Relaxed structures from a DFT study of one Pt atom on free-standing monolayer h-BN with a six-atom hole (one ring)

They can include metastable forms and reference structures, such as a clean host or a free molecule. Learned potentials proposed many of the starting structures, and made any amorphous part.

A slab (B33N33Pt), relaxed in r2SCAN+rVV10:
67
Lattice="14.9964 0 0 -7.4982 12.9873 0 0 0 14" pbc="T T F"
Pt 14.105 0.516 6.996
N 3.773 0.679 7.004
N 6.251 0.716 7.001
N 8.729 0.731 6.999
N 11.203 0.756 6.996
B 5.034 1.44 7.002
B 7.493 1.447 7
B 9.968 1.465 6.999
B 12.43 1.482 6.996
B 2.787 1.574 7.002
N -0.081 2.726 6.996
N 2.452 2.871 7
N 4.979 2.886 7.001
N 7.473 2.896 7.001
N 9.96 2.907 6.999
N 12.444 2.907 6.996
B -1.26 3.546 6.996
B 1.108 3.506 6.997
B 3.741 3.625 7
B 6.235 3.618 7.001
B 8.723 3.621 7
B 11.213 3.622 6.998
N -1.258 5.019 6.997
N 1.214 4.992 6.997
N 3.727 5.051 6.999
N 6.226 5.063 7.001
N 8.726 5.067 7
N 11.229 5.061 6.998
B -0.018 5.745 6.997
B -2.498 5.756 6.998
B 2.456 5.754 6.998
B 4.978 5.783 7
B 7.482 5.778 7
B 9.991 5.773 6.999
N -2.493 7.205 6.999
N 0.006 7.198 6.998
N 2.499 7.214 6.998
N 4.987 7.233 6.999
N 7.488 7.232 7
N 10.003 7.215 6.999
B -3.731 7.942 7
B -1.239 7.925 6.999
B 1.248 7.937 6.998
B 6.229 7.934 6.999
B 8.768 7.907 7.001
B 3.743 7.982 6.998
N -3.731 9.378 7.001
N -1.229 9.367 7
N 1.267 9.382 6.999
N 3.782 9.439 6.997
N 6.237 9.427 6.999
N 8.796 9.379 7.002
B 7.527 9.786 7.001
B -2.478 10.088 7.001
B 0.015 10.097 7
B 2.514 10.129 6.998
B -4.948 10.183 7.002
B 5.015 10.273 6.997
N -2.489 11.528 7.002
N 0.012 11.542 7
N -5.036 11.565 7.001
N 2.523 11.567 6.998
N 5.097 11.693 6.996
B -3.795 12.18 7.002
B -1.246 12.247 7.001
B 1.264 12.272 6.999
B 3.797 12.304 6.997
